Computed properties of Al4Te3SeAt4 (P1)

Al4Te3SeAt4 was built from AlSeAt (C2/m; itself a constructed crystal) by replacing 75% of the Se by Te in an ordered pattern.

r2SCAN+D3(BJ): meta-GGA DFT (our DFT code), gave the structure
HSE06+D3(BJ): hybrid DFT (VASP), relaxed for itself

Computing times, on virtual CPUs of a shared AMD EPYC server
Method | k-points | One run
r2SCAN+D3(BJ) (our DFT code) | 4×4×4 | 2.8 min on 2 CPUs
r2SCAN+D4 (VASP) | 4×4×4 | not given
TASK (VASP) | 4×4×4 | not given
HISS (our DFT code) | 2×2×2 | 95 s on 2 CPUs
HSE06+D3(BJ) (VASP) | 2×2×2 | not given
One run is the wall time to compute the 12-atom cell from scratch, at fixed geometry with those k-points, plus any analysis of its bands, orbitals and charges, which differs between methods. Semilocal runs correct the energies, forces and stresses of HSE06+D3(BJ) (VASP) for a coarse k-mesh, and a single run's time leaves them out.

Spin-orbit coupling is left out of the properties listed below, though the crystal holds Te. Spin-orbit coupling splits the 6p bands of At by 2 eV or more, so the gaps, masses and densities of states of a method without it are rough. HSE06+D3(BJ) (VASP): In tests on layered crystals, this functional made a layer's own lattice about 1% too small, and put the layers about 3% too close. The HSE06+D3(BJ) k-mesh is coarse, which can put its gap about 0.05 eV off.

Triclinic, P1 (No. 1), with a = 8.175 Å, b = 8.215 Å, c = 8.546 Å, α = 61.3°, β = 62.0°, γ = 75.2°
Al (0.642, 0.069, 0.051), (0.641, 0.557, 0.052), (0.366, 0.435, 0.946), (0.359, 0.941, 0.940)
Te (0.273, 0.086, 0.190), (0.272, 0.589, 0.190), (0.729, 0.914, 0.805)
Se (0.705, 0.402, 0.841)
At (0.777, 0.900, 0.312), (0.779, 0.399, 0.310), (0.239, 0.601, 0.679), (0.217, 0.107, 0.684)

Method | Band gap (eV) | Formation energy (eV/atom) | Volume per atom (Å³) | Harmonic-mean hole mass (m_e)
r2SCAN+D3(BJ) | 1.54 | −0.713 | 37.03 | 0.58
HSE06+D3(BJ) | 1.88 | −0.693 | 33.65 | 0.47

In r2SCAN+D3(BJ) the gap is direct in this ordered cell; the valence edge is mainly At p; the conduction edge is mainly Al s and Al p. rVV10 in our DFT code disagrees on the band gap, giving 0.95 eV. TASK in the program VASP disagrees on the band gap, giving 2.42 eV.

At 0 K, r2SCAN+D3(BJ) finds no imaginary vibration at the zone centre. Its r2SCAN+D3(BJ) energy of mixing from AlSeAt and AlTeAt in the C2/m structure is +5 meV/atom.